Relaxed point defects in SbTe3O13NaH2 (P1)

Each is one defect in a periodic cell, named by the atoms that it adds and removes. Nearby atoms may have rearranged, and its site needn't be the most stable one. Unless it was free, the lattice is the bulk crystal's, which may come from another functional.

O in place of one Na atom (H8Na3O53Sb4Te12, charge +1), loosely relaxed in r2SCAN:
80
Lattice="-7.1336 4.1317 -5.8617 7.1513 4.1471 -5.8724 7.1379 -8.231 -5.8441" pbc="T T T"
O 7.527 0.357 -15.67
O 5.421 1.995 -15.013
O 4.398 2.732 -14.65
O 3.277 1.863 -13.68
O 8.884 -0.447 -13.626
O 3.149 -2.168 -12.15
O 7.55 -2.135 -12.202
O 10.3 -2.19 -12.144
O 5.397 1.592 -12.117
O 3.926 4.067 -12.099
Sb 7.104 -4.024 -11.757
Sb 0.052 -4.039 -11.734
Te 3.574 -4.012 -11.743
Te 10.617 -4.041 -11.749
Te 1.771 -0.912 -11.734
Te 8.928 -0.908 -11.733
Sb 3.585 2.196 -11.669
O 5.303 -3.365 -11.326
O 0.379 0.332 -11.334
O 3.144 0.317 -11.282
O 7.546 0.359 -11.344
O 1.745 2.764 -11.341
O -0.431 6.51 -11.267
O 12.435 -3.4 -11.235
H 12.418 -2.814 -10.3
H 1.837 4.557 -10.327
H 5.38 -1.69 -10.226
O 3.193 -3.789 -9.862
O 10.286 -3.791 -9.872
O 8.852 -1.384 -9.866
O -0.405 2.372 -9.865
O -1.781 4.813 -9.856
O 7.493 -3.838 -9.817
O 1.759 -1.373 -9.849
O 6.762 2.396 -9.791
O 3.956 2.364 -9.749
O 5.428 -0.975 -9.57
O 1.89 5.218 -9.62
H 6.165 -1.208 -8.987
H 2.595 4.912 -9.03
Te 8.867 -2.997 -8.855
Te 1.822 -3.015 -8.83
Na 3.613 0.078 -8.796
Te -1.801 3.159 -8.813
Te 5.356 3.208 -8.786
Na 0.06 6.218 -8.839
H -0.65 -2.161 -8.33
O 8.911 -4.569 -7.752
O 0.301 -2.201 -7.765
O 3.069 -2.117 -7.771
O -1.772 1.567 -7.75
O -3.18 4.02 -7.772
O -0.444 4.027 -7.819
O 7.582 -2.134 -7.749
O 5.345 1.607 -7.728
O 3.974 4.057 -7.742
O 5.39 -2.54 -6.351
O 7.518 -6.27 -6.317
O -0.426 -0.151 -6.264
O 3.961 -0.09 -6.336
O 6.749 -0.115 -6.28
O -5.297 3.609 -6.313
O 1.772 3.591 -6.338
Sb 3.574 -1.988 -5.855
Te 7.116 -1.961 -5.866
Te -1.814 1.125 -5.886
Te 5.345 1.123 -5.864
Te -0.026 -1.959 -5.77
O 3.177 -3.867 -5.473
O 1.728 -1.358 -5.489
O -3.152 2.411 -5.46
O 3.972 2.411 -5.474
O -0.435 2.34 -5.418
H 1.829 0.352 -4.401
O 3.931 -1.711 -3.958
O -1.789 0.663 -3.982
O 1.886 1.025 -3.706
H 2.572 0.704 -3.101
Na 0.046 2.091 -3.011
O -0.472 -0.066 -1.895

O in place of one Na atom (H8Na3O53Sb4Te12, charge -1), loosely relaxed in r2SCAN:
80
Lattice="-7.1336 4.1317 -5.8617 7.1513 4.1471 -5.8724 7.1379 -8.231 -5.8441" pbc="T T T"
H 5.442 1.706 -16.063
O 7.536 0.323 -15.67
O 8.891 -0.471 -13.613
O 3.138 1.905 -13.633
O 7.539 -2.15 -12.21
O 5.367 1.587 -12.17
O 3.15 -2.18 -12.124
O 10.298 -2.181 -12.134
O 3.907 4.078 -12.07
Te 3.56 -4.016 -11.713
Sb 7.125 -4.029 -11.724
Te 10.665 -4.015 -11.713
Te 1.759 -0.924 -11.725
Te 8.91 -0.921 -11.71
Sb 3.547 2.185 -11.749
O 7.518 0.345 -11.364
O 5.307 -3.391 -11.297
O 12.449 -3.393 -11.274
O 0.367 0.324 -11.312
O 3.123 0.306 -11.254
O 1.711 2.757 -11.299
O -0.424 6.481 -11.28
H 5.376 -1.809 -10.19
H 1.824 4.387 -10.231
O 8.811 -1.391 -9.861
O 3.182 -3.794 -9.834
O 7.521 -3.841 -9.794
O 10.297 -3.78 -9.85
O 1.759 -1.392 -9.842
O -0.429 2.375 -9.85
O 3.945 2.361 -9.799
O 6.729 2.382 -9.848
O -1.777 4.817 -9.847
O 1.897 5.089 -9.563
O -1.408 -1.718 -9.487
O 5.448 -1.095 -9.535
O -2.375 -0.815 -9.076
H 6.142 -1.382 -8.921
H 2.575 4.781 -8.943
Te 1.794 -3.018 -8.795
Te 8.902 -2.98 -8.798
Na 3.659 0.051 -8.848
Te -1.811 3.172 -8.798
Te 5.339 3.191 -8.815
Na 0.099 6.197 -8.849
H -0.754 -1.98 -8.716
O 0.332 -2.196 -7.773
O 3.097 -2.137 -7.764
O -0.447 4.026 -7.79
O 8.87 -4.612 -7.736
O 7.494 -2.188 -7.737
O -1.784 1.605 -7.719
O 5.319 1.59 -7.74
O -3.184 4.032 -7.745
O 3.964 4.027 -7.742
O 7.512 -6.292 -6.312
O 5.357 -2.558 -6.296
O -0.434 -0.143 -6.273
O 3.939 -0.091 -6.332
O 6.714 -0.133 -6.283
O -5.314 3.612 -6.297
O 1.803 3.61 -6.316
Sb 7.148 -8.181 -5.868
Te 7.095 -1.977 -5.856
Te -1.824 1.116 -5.875
Te 5.329 1.115 -5.865
Te -0.053 -1.977 -5.846
Sb 3.545 -1.984 -5.838
O 3.135 -3.851 -5.473
O 1.701 -1.369 -5.471
O 3.977 2.408 -5.461
O -0.433 2.335 -5.404
O -3.157 2.412 -5.438
H 1.787 0.209 -4.336
O -1.781 0.674 -3.972
O 3.904 -1.676 -3.943
O 1.881 0.92 -3.68
H 2.555 0.601 -3.06
Na 0.096 2.09 -3.004
O -0.46 -0.121 -1.912

O in place of one H atom (H7Na4O53Sb4Te12, charge +1), loosely relaxed in r2SCAN:
80
Lattice="-7.1336 4.1317 -5.8617 7.1513 4.1471 -5.8724 7.1379 -8.231 -5.8441" pbc="T T T"
O 7.555 0.267 -15.678
O 8.944 -0.487 -13.614
O 3.077 1.999 -13.634
O 7.595 -2.223 -12.265
O 5.34 1.53 -12.166
O 3.922 4.047 -12.161
O 3.202 -2.187 -12.103
O 10.337 -2.187 -12.118
Te 3.538 -4.031 -11.688
Te 10.744 -4.029 -11.719
Te 1.772 -0.958 -11.723
Te 8.919 -0.956 -11.75
Te 7.086 2.11 -11.741
Sb 3.54 2.152 -11.723
O 0.357 0.289 -11.39
O 7.482 0.26 -11.352
O 12.487 -3.412 -11.319
O 1.687 2.732 -11.344
O -0.388 6.419 -11.314
O 5.358 -3.462 -11.215
O 3.11 0.288 -11.212
O 5.758 -1.7 -10.446
H -1.777 -1.758 -10.226
H 1.819 4.37 -10.234
O 8.854 -1.422 -9.869
O -0.432 2.317 -9.85
O 6.692 2.299 -9.867
O -1.756 4.764 -9.856
O 7.58 -3.905 -9.811
O 3.189 -3.766 -9.822
O 10.366 -3.785 -9.844
O 1.711 -1.397 -9.84
O 3.911 2.38 -9.795
O 1.917 5.084 -9.584
O -1.723 -1.069 -9.545
O 5.515 -1.518 -9.206
H 2.596 4.777 -8.964
H -1.04 -1.375 -8.929
Na 0.113 6.193 -8.881
Te 1.753 -3.024 -8.788
Te 8.95 -3.043 -8.824
Te -1.797 3.15 -8.798
Te 5.347 3.153 -8.811
Na 3.368 0.169 -8.715
H 6.377 -1.873 -8.603
O 7.439 -2.239 -7.81
O 3.08 -2.135 -7.772
O 5.274 1.528 -7.764
O -0.42 3.958 -7.788
O 3.986 4.011 -7.759
O 8.952 -4.62 -7.736
O 0.332 -2.245 -7.75
O -1.854 1.548 -7.736
O -3.132 4.031 -7.712
O 7.564 -6.332 -6.356
O 5.331 -2.579 -6.321
O -0.452 -0.198 -6.305
O 6.682 -0.192 -6.331
O 3.913 -0.102 -6.294
O -5.305 3.579 -6.305
O 1.882 3.569 -6.316
Te 7.072 -2.016 -5.855
Te -1.803 1.081 -5.863
Te 5.333 1.097 -5.876
Sb 0.077 4.137 -5.903
Sb 3.514 -1.992 -5.85
O 3.103 -3.859 -5.373
O 1.677 -1.42 -5.43
O -0.392 2.285 -5.446
O -3.118 2.406 -5.418
O 4.011 2.388 -5.436
H 1.788 0.167 -4.287
O -1.765 0.634 -3.987
O 3.914 -1.761 -3.921
O 1.91 0.919 -3.684
H 2.588 0.633 -3.054
Na 3.61 -4.094 -2.959
Na 0.105 2.032 -2.994
O -0.416 -0.2 -1.938
Sb 0.004 0.017 -0.03

O in place of one Te atom (H8Na4O53Sb4Te11, charge +2, atomic moments summing to 1.7 μB), loosely relaxed in r2SCAN:
80
Lattice="-7.1336 4.1317 -5.8617 7.1513 4.1471 -5.8724 7.1379 -8.231 -5.8441" pbc="T T T"
O 7.423 0.397 -15.582
O 8.819 -0.499 -13.572
O 3.193 1.893 -13.649
O 10.193 -2.289 -12.202
O 4.054 4.008 -12.229
O 7.475 -2.199 -12.12
O 3.44 -1.894 -12.13
O 5.456 1.595 -12.114
Te 10.725 -4.063 -11.716
Te 8.91 -0.965 -11.706
Te 1.82 -0.928 -11.717
Sb 3.624 2.15 -11.737
Sb 14.173 -4.022 -11.645
O 1.793 2.772 -11.364
O 12.405 -3.325 -11.262
O 0.432 0.302 -11.317
O 7.544 0.285 -11.27
O 2.584 -3.812 -11.177
O 3.177 0.314 -11.233
O -0.447 6.458 -11.209
H 5.044 -1.532 -10.558
H 1.836 4.35 -10.17
H -1.765 -1.738 -10.117
O 3.025 -4.011 -9.869
O 10.222 -3.89 -9.879
O -0.249 2.403 -9.85
O 7.483 -3.78 -9.835
O 1.826 -1.434 -9.836
O 8.976 -1.402 -9.834
O 4.002 2.381 -9.796
O 6.816 2.356 -9.767
O -1.847 4.723 -9.814
O 5.295 -1.135 -9.712
O -1.663 -1.004 -9.491
O 1.914 5.078 -9.532
H 5.933 -1.725 -9.287
H -0.985 -1.297 -8.863
H 2.633 4.82 -8.936
Na 7.214 -6.17 -8.761
Te 8.922 -3.01 -8.781
Na -3.525 0.011 -8.814
Na 3.647 0.054 -8.783
Te -1.694 3.059 -8.836
Te 5.396 3.154 -8.779
Na 0.096 6.204 -8.833
Te 1.702 -2.992 -8.704
O 3.176 -2.278 -7.776
O 7.528 -2.166 -7.775
O 8.834 -4.611 -7.747
O 0.402 -2.119 -7.657
O -1.527 1.489 -7.739
O 5.329 1.553 -7.713
O 4.041 4.013 -7.732
O -0.523 4.093 -7.711
O -3.198 3.658 -7.62
O 1.925 3.431 -6.41
O 7.718 -6.416 -6.344
O 5.446 -2.585 -6.285
O 3.968 -0.151 -6.297
O -2.72 3.552 -6.315
O 6.777 -0.136 -6.245
O -0.231 -0.141 -6.137
Sb 3.617 -2.064 -5.859
Te 7.183 -1.984 -5.892
Te -1.683 1.018 -5.876
Sb 0.228 4.106 -5.92
Te 0.038 -2.025 -5.753
Te 5.355 1.065 -5.85
O -3.169 2.35 -5.772
O -5.339 3.4 -5.757
O 3.19 -3.944 -5.439
O 1.805 -1.476 -5.365
O 4.027 2.369 -5.406
O -0.517 2.43 -5.3
H 1.912 0.319 -4.378
O -1.771 0.648 -3.975
O 4.045 -1.913 -3.929
O 1.873 1.076 -3.772
H 2.78 1.381 -3.658
O -0.392 -0.171 -1.857

O in place of one Te atom (H8Na4O53Sb4Te11, charge -2), loosely relaxed in r2SCAN:
80
Lattice="-7.1336 4.1317 -5.8617 7.1513 4.1471 -5.8724 7.1379 -8.231 -5.8441" pbc="T T T"
O 7.74 0.09 -15.776
Na 7.46 -2.001 -14.666
O 3.169 1.98 -13.707
O 8.905 -0.663 -13.531
O 4.031 3.99 -12.283
O 5.489 1.617 -12.209
O 3.133 -2.218 -11.967
O 7.439 -2.213 -12.018
O 10.363 -2.234 -11.999
Te 8.892 -0.956 -11.774
Sb 3.607 2.128 -11.804
Sb 7.12 -4.073 -11.659
O 0.185 0.347 -11.675
Te 10.692 -4.037 -11.639
Te 1.705 -0.896 -11.644
O 3.21 0.294 -11.389
O 1.714 2.696 -11.435
O -0.417 6.431 -11.369
O 12.485 -3.505 -11.257
O 5.258 -3.542 -11.231
O 7.507 0.285 -11.16
H 1.793 4.126 -10.265
H 5.111 -1.828 -10.168
H -1.493 -1.959 -10.051
O 2.936 -4.213 -9.914
O 8.966 -1.43 -9.875
O 1.468 -0.929 -9.857
O -0.37 2.365 -9.938
O 10.314 -3.876 -9.771
O 1.828 -3.342 -9.792
O 6.58 2.28 -9.761
O 3.846 2.39 -9.841
O -1.706 4.777 -9.848
O 7.52 -3.906 -9.729
O 1.883 4.871 -9.646
O -1.335 -1.205 -9.458
H -0.375 -1.043 -9.502
O 5.097 -1.227 -9.406
Na -3.23 -0.123 -8.96
H 2.502 4.571 -8.962
H 5.904 -1.431 -8.91
Na 7.201 -6.13 -8.771
Te 8.913 -3.019 -8.793
Na 3.311 0.035 -8.84
Te -1.693 3.148 -8.807
Te 5.225 3.17 -8.804
O 7.497 -2.078 -7.868
O -1.649 1.526 -7.761
O -3.087 4.041 -7.796
O -0.362 3.959 -7.762
O 8.937 -4.616 -7.702
O 5.164 1.57 -7.732
O 3.886 3.988 -7.718
O 1.039 -2.255 -7.397
O 2.332 -1.667 -7.419
O -5.33 3.595 -6.54
O 7.516 -6.315 -6.36
O 5.238 -2.411 -6.419
O 6.698 -0.112 -6.366
O 3.867 -0.063 -6.195
O 1.815 3.591 -6.235
O -0.319 -0.155 -6.147
Te 7.049 -1.955 -5.991
Te -3.61 4.138 -5.955
Te -1.762 1.062 -5.885
Te 5.307 1.105 -5.862
Te 0.051 -2.023 -5.68
Sb 3.436 -1.954 -5.746
O -3.181 2.285 -5.631
O 3.127 -3.846 -5.371
O 3.972 2.376 -5.388
O -0.431 2.298 -5.341
O 1.703 -1.434 -4.902
H 1.777 0.178 -4.099
O -1.891 0.631 -3.999
O 4.047 -1.841 -3.874
O 1.892 1.006 -3.594
H 2.647 0.832 -3.013
O -0.542 -0.13 -1.971
Sb 0.011 0.026 -0.109

O in place of one Te atom (H8Na4O53Sb4Te11, charge -4), loosely relaxed in r2SCAN:
80
Lattice="-7.1336 4.1317 -5.8617 7.1513 4.1471 -5.8724 7.1379 -8.231 -5.8441" pbc="T T T"
O 7.723 0.056 -15.774
Na 7.434 -1.958 -14.582
O 3.142 1.971 -13.669
O 8.894 -0.597 -13.483
O 3.964 4.021 -12.278
O 3.123 -2.209 -12.007
O 7.437 -2.186 -12.034
O 10.331 -2.242 -12.019
O 5.358 1.552 -12.033
Sb 3.573 2.154 -11.756
Sb 7.1 -4.035 -11.664
Te 10.679 -4.037 -11.664
Te 8.896 -0.903 -11.729
Te 1.717 -0.896 -11.568
O 0.296 0.389 -11.515
O 3.184 0.314 -11.384
O 1.736 2.778 -11.358
O 5.23 -3.521 -11.216
O 12.462 -3.493 -11.227
O 7.563 0.349 -11.119
H 5.302 -1.841 -10.185
H 1.794 4.193 -10.16
H -1.601 -1.985 -9.998
O 2.894 -4.219 -9.915
O 8.931 -1.463 -9.85
O -0.329 2.447 -9.862
O 6.685 2.463 -9.874
O -1.715 4.835 -9.858
O 10.284 -3.909 -9.779
O 1.789 -3.369 -9.757
O 1.627 -1.009 -9.789
O 3.845 2.43 -9.803
O 7.502 -3.902 -9.722
O 5.445 -1.094 -9.583
O 1.892 4.935 -9.54
O -1.493 -1.268 -9.356
H 6.128 -1.396 -8.965
Na -3.312 -0.066 -8.923
Te -1.763 3.188 -8.852
H 2.565 4.651 -8.902
Na 7.268 -6.138 -8.789
Te 8.91 -3.041 -8.767
H -0.754 -1.558 -8.759
Na 3.498 -0.239 -8.788
Te 5.286 3.192 -8.848
O 7.536 -2.104 -7.794
O -1.777 1.582 -7.783
O 5.306 1.599 -7.78
O -3.149 4.069 -7.81
O 8.892 -4.627 -7.673
O 0.345 -2.203 -7.656
O 3.171 -2.203 -7.75
O -0.459 4.003 -7.745
O 3.925 3.988 -7.722
O -5.364 3.628 -6.546
O 7.496 -6.283 -6.304
O 5.388 -2.464 -6.285
O 3.953 -0.057 -6.294
O 6.76 -0.085 -6.325
O 1.788 3.601 -6.254
O -0.424 -0.096 -6.22
Sb 3.478 -2.032 -5.962
Te -3.642 4.167 -5.953
Te 0.009 -2.023 -5.912
Te 7.104 -1.928 -5.907
Te -1.815 1.09 -5.899
Te 5.326 1.12 -5.9
O -3.234 2.314 -5.634
O 6.715 2.328 -5.519
O 3.958 2.38 -5.45
O -0.48 2.341 -5.367
O 3.154 -3.881 -5.257
O 1.713 -1.367 -5.286
H 1.758 0.132 -4.303
O 3.997 -1.742 -3.987
O -1.947 0.691 -4.001
O 1.863 0.892 -3.696
H 2.557 0.616 -3.078
O -0.543 -0.04 -1.976
Sb -0.021 0.059 -0.099

O in place of one Te atom (H8Na4O53Sb4Te11, charge +1, atomic moments summing to 0.8 μB), loosely relaxed in r2SCAN:
80
Lattice="-7.1336 4.1317 -5.8617 7.1513 4.1471 -5.8724 7.1379 -8.231 -5.8441" pbc="T T T"
O 7.414 0.398 -15.605
O 3.13 1.963 -13.661
O 8.823 -0.496 -13.577
O 7.476 -2.228 -12.157
O 10.223 -2.24 -12.175
O 3.383 -1.916 -12.164
O 4.003 4.074 -12.2
O 5.399 1.604 -12.137
Te 10.757 -4.029 -11.72
Sb 14.227 -4.033 -11.672
Te 8.884 -0.956 -11.723
Te 1.798 -0.911 -11.726
Te 7.15 2.11 -11.662
Sb 3.578 2.19 -11.747
O 0.389 0.309 -11.375
O 1.738 2.798 -11.398
O 12.447 -3.319 -11.298
O 7.487 0.27 -11.308
O -0.443 6.439 -11.26
O 2.612 -3.75 -11.239
O 3.129 0.359 -11.238
H 4.912 -1.714 -10.484
H -1.74 -1.739 -10.159
H 1.869 4.395 -10.244
O 2.984 -3.979 -9.87
O 7.49 -3.824 -9.872
O 10.262 -3.817 -9.883
O 1.806 -1.404 -9.853
O 8.901 -1.387 -9.851
O -0.293 2.345 -9.89
O 6.758 2.334 -9.803
O 3.959 2.428 -9.81
O -1.797 4.733 -9.827
O 5.255 -1.207 -9.732
O 1.995 5.122 -9.612
O -1.671 -1.022 -9.509
H 5.847 -1.785 -9.23
H 2.655 4.8 -8.979
H -0.999 -1.32 -8.876
Na 0.147 6.201 -8.899
Te 8.904 -3.005 -8.815
Na 3.628 0.064 -8.813
Te -1.669 3.075 -8.845
Te 5.375 3.169 -8.79
Te 1.691 -2.994 -8.744
O 8.872 -4.593 -7.773
O 3.124 -2.234 -7.763
O 7.472 -2.201 -7.811
O -1.602 1.493 -7.759
O -0.326 3.999 -7.826
O 0.373 -2.145 -7.681
O 5.268 1.561 -7.732
O 4.043 4.062 -7.75
O -2.993 3.827 -7.549
O 7.668 -6.366 -6.363
O 1.968 3.478 -6.414
O 5.382 -2.583 -6.299
O 6.711 -0.156 -6.302
O 3.924 -0.124 -6.283
O -2.394 3.668 -6.257
O -0.299 -0.184 -6.215
Sb 0.232 4.069 -5.968
Te 7.131 -1.991 -5.923
Te -1.675 1.046 -5.885
Te 5.326 1.083 -5.858
O -5.34 3.457 -5.913
Sb 3.567 -2.034 -5.849
O -2.956 2.53 -5.611
O 3.133 -3.907 -5.408
O -0.303 2.301 -5.385
O 4.034 2.403 -5.4
O 1.752 -1.47 -5.348
H 2.016 0.091 -3.96
O -1.738 0.658 -3.989
O 3.996 -1.83 -3.909
O 1.999 0.95 -3.508
Na 3.615 -4.103 -2.965
Na 0.124 2.038 -2.958
H 2.738 0.959 -2.884
O -0.395 -0.192 -1.887

O in place of one Te atom (H8Na4O53Sb4Te11, charge -1, atomic moments summing to 0.9 μB), loosely relaxed in r2SCAN:
80
Lattice="-7.1336 4.1317 -5.8617 7.1513 4.1471 -5.8724 7.1379 -8.231 -5.8441" pbc="T T T"
O 7.726 0.081 -15.783
Na 7.399 -1.974 -14.661
O 3.182 1.95 -13.704
O 8.769 -0.442 -13.445
O 4.061 3.972 -12.311
O 5.494 1.573 -12.184
O 10.287 -2.208 -12.103
O 7.455 -2.196 -12.034
O 3.141 -2.228 -11.948
Sb 3.598 2.13 -11.803
Sb 7.117 -4.069 -11.663
Te 10.675 -4.021 -11.672
Te 8.872 -0.95 -11.69
Te 1.715 -0.907 -11.623
O 0.217 0.36 -11.641
Te 7.175 2.109 -11.512
O 3.207 0.298 -11.372
O 1.721 2.736 -11.442
O 12.454 -3.468 -11.288
O 5.257 -3.56 -11.227
O 7.511 0.291 -11.071
H 1.776 4.224 -10.272
H 5.097 -1.86 -10.148
H -1.457 -2.006 -9.962
O 2.92 -4.252 -9.916
O -0.368 2.386 -9.935
O 3.861 2.398 -9.853
O -1.749 4.776 -9.867
O 10.306 -3.841 -9.808
O 1.823 -3.368 -9.805
O 8.978 -1.432 -9.835
O 1.493 -0.946 -9.833
O 7.52 -3.9 -9.736
O 6.608 2.303 -9.73
O 1.872 4.945 -9.626
H -0.341 -1.048 -9.48
O 5.099 -1.255 -9.39
O -1.29 -1.246 -9.378
H 2.499 4.616 -8.963
H 5.908 -1.461 -8.899
Na -3.19 -0.146 -8.938
Na 3.353 0.062 -8.866
Na 7.194 -6.127 -8.765
Te 8.911 -3.045 -8.774
Te -1.693 3.16 -8.808
Te 5.217 3.185 -8.801
O 7.499 -2.094 -7.858
O -1.617 1.528 -7.772
O -3.092 4.039 -7.798
O -0.374 3.997 -7.768
O 8.946 -4.638 -7.696
O 5.142 1.575 -7.747
O 3.867 4.016 -7.747
O 1.143 -2.365 -7.469
O 2.403 -1.866 -7.492
O -5.342 3.596 -6.542
O 5.251 -2.441 -6.397
O 6.669 -0.115 -6.378
O 7.512 -6.309 -6.339
O 1.804 3.6 -6.26
O -0.292 -0.199 -6.19
O 3.841 -0.082 -6.231
Te 7.063 -1.947 -5.981
Te -3.618 4.12 -5.957
Te -1.744 1.049 -5.906
Te 5.282 1.111 -5.878
Sb 3.478 -1.963 -5.716
O -3.171 2.268 -5.654
O 6.687 2.307 -5.514
O 3.128 -3.853 -5.356
O -0.407 2.279 -5.37
O 3.945 2.384 -5.421
O 1.708 -1.422 -4.98
H 1.78 0.217 -4.131
O -1.867 0.623 -4.025
O 4.035 -1.848 -3.849
O 1.892 1.029 -3.605
H 2.643 0.844 -3.022
O -0.557 -0.106 -1.974
Sb -0.006 0.03 -0.115

O in place of one Te atom (H8Na4O53Sb4Te11, charge -3, atomic moments summing to 0.9 μB), loosely relaxed in r2SCAN:
80
Lattice="-7.1336 4.1317 -5.8617 7.1513 4.1471 -5.8724 7.1379 -8.231 -5.8441" pbc="T T T"
O 7.723 0.069 -15.784
Na 7.439 -1.974 -14.618
O 3.147 1.984 -13.7
O 8.887 -0.616 -13.504
O 3.983 4.015 -12.286
O 5.425 1.608 -12.163
O 3.122 -2.213 -12.014
O 7.435 -2.191 -12.025
O 10.334 -2.24 -12.022
Sb 3.593 2.144 -11.793
Sb 7.105 -4.045 -11.663
Te 10.678 -4.038 -11.66
Te 8.894 -0.912 -11.75
Te 1.715 -0.888 -11.609
O 0.233 0.366 -11.585
O 3.213 0.305 -11.423
O 1.723 2.732 -11.403
O 5.236 -3.524 -11.229
O 12.466 -3.5 -11.243
O 7.545 0.332 -11.125
H 5.212 -1.871 -10.161
H 1.787 4.167 -10.215
O 2.9 -4.2 -9.919
H -1.497 -2.04 -9.946
O 8.94 -1.448 -9.867
O -0.358 2.409 -9.911
O -1.711 4.808 -9.859
O 10.291 -3.896 -9.783
O 1.79 -3.354 -9.784
O 1.599 -0.961 -9.827
O 3.85 2.401 -9.836
O 6.636 2.384 -9.835
O 7.501 -3.897 -9.728
O 1.879 4.912 -9.597
O 5.27 -1.186 -9.475
O -1.385 -1.289 -9.341
H -0.522 -1.43 -8.903
H 6.041 -1.427 -8.939
Na -3.242 -0.107 -8.937
H 2.536 4.628 -8.943
Na 7.23 -6.118 -8.782
Te 8.907 -3.029 -8.787
Na 3.408 -0.104 -8.783
Te -1.727 3.175 -8.825
Te 5.254 3.18 -8.837
O 7.507 -2.094 -7.836
O -1.711 1.563 -7.768
O 5.235 1.578 -7.768
O -0.409 3.991 -7.758
O -3.122 4.06 -7.81
O 8.899 -4.618 -7.694
O 3.899 3.975 -7.726
O 2.868 -2.086 -7.649
O 0.663 -2.122 -7.542
O -5.355 3.614 -6.553
O 5.306 -2.437 -6.369
O 7.503 -6.293 -6.326
O 6.722 -0.104 -6.349
O -0.387 -0.107 -6.163
O 3.912 -0.064 -6.237
O 1.793 3.594 -6.247
Te 7.076 -1.946 -5.957
Te -3.635 4.16 -5.961
Te -1.803 1.084 -5.887
Te 5.314 1.117 -5.889
Te 0.045 -2.01 -5.821
Sb 3.45 -1.998 -5.837
O -3.225 2.307 -5.639
O 6.716 2.313 -5.53
O -0.474 2.334 -5.351
O 3.96 2.377 -5.427
O 3.158 -3.874 -5.287
O 1.718 -1.373 -5.104
H 1.767 0.196 -4.225
O -1.947 0.671 -3.996
O 4.026 -1.794 -3.927
O 1.88 0.975 -3.647
H 2.588 0.721 -3.036
O -0.55 -0.072 -1.983
Sb -0.012 0.048 -0.114

O in place of one Sb atom (H8Na4O53Sb3Te12, charge +1, atomic moments summing to 1.7 μB), loosely relaxed in r2SCAN:
80
Lattice="-7.1336 4.1317 -5.8617 7.1513 4.1471 -5.8724 7.1379 -8.231 -5.8441" pbc="T T T"
O 9.04 -0.513 -13.644
O 3.079 2.016 -13.644
O 7.634 -2.215 -12.274
O 5.32 1.539 -12.279
O 3.892 4.062 -12.151
O 10.396 -2.201 -12.086
O 3.274 -2.137 -12.139
Te 8.945 -0.968 -11.751
Te 7.065 2.085 -11.844
Te 10.661 -4.066 -11.697
Te 1.803 -0.946 -11.733
Sb 3.538 2.167 -11.734
Te 3.695 -3.928 -11.584
O 7.511 0.26 -11.463
O 1.543 -4.054 -11.419
O 5.438 -3.324 -11.358
O 0.362 0.285 -11.322
O 1.697 2.732 -11.265
O 3.125 0.307 -11.237
O -0.614 6.553 -11.11
O 12.529 -3.741 -11.022
H -1.278 -0.828 -10.438
O 1.063 -4.214 -10.153
H 5.465 -1.626 -10.24
H 1.837 4.257 -10.115
O 6.669 2.251 -9.974
O 8.841 -1.386 -9.867
O 7.536 -3.86 -9.816
O 10.25 -3.803 -9.843
O 1.807 -1.43 -9.849
O -0.491 2.337 -9.823
O 3.935 2.378 -9.785
O -1.891 4.765 -9.809
O 3.553 -3.608 -9.698
O -1.733 -1.086 -9.637
O 5.473 -0.957 -9.538
O 1.909 5.045 -9.548
H -1.055 -1.498 -9.078
H 2.687 4.896 -8.991
H 6.163 -1.247 -8.92
Na 7.202 -6.17 -8.757
Te 1.962 -3.02 -8.78
Te 8.875 -2.989 -8.791
Na -3.519 -0.025 -8.816
Na 3.632 0.079 -8.827
Te 5.405 3.128 -8.841
Te -1.868 3.154 -8.767
Na 0.114 6.13 -8.822
O 0.363 -2.355 -7.877
O -0.496 3.985 -7.79
O 8.913 -4.587 -7.738
O 7.467 -2.188 -7.73
O 3.157 -2.1 -7.715
O -1.888 1.544 -7.727
O 5.345 1.558 -7.714
O -3.314 3.936 -7.652
O 4.17 4.077 -7.685
O -0.469 -0.203 -6.351
O 1.832 3.584 -6.416
O 7.611 -6.334 -6.301
O 3.875 -0.141 -6.306
O 5.343 -2.584 -6.239
O 6.693 -0.13 -6.199
Te -1.823 1.086 -5.86
Te 5.23 1.054 -5.85
O 6.222 3.659 -5.925
Sb 0.051 4.154 -5.906
Sb 3.524 -2.012 -5.806
Te 7.084 -1.998 -5.829
O 1.655 -1.447 -5.51
O 3.849 2.312 -5.498
O 3.133 -3.88 -5.374
O -0.425 2.3 -5.442
O -3.168 2.434 -5.386
H 1.578 -0.127 -4.288
O -1.791 0.631 -4.007
O 3.836 -1.773 -3.878
O 1.592 0.537 -3.576
H 2.262 0.228 -2.942
O -0.191 -0.265 -2.145
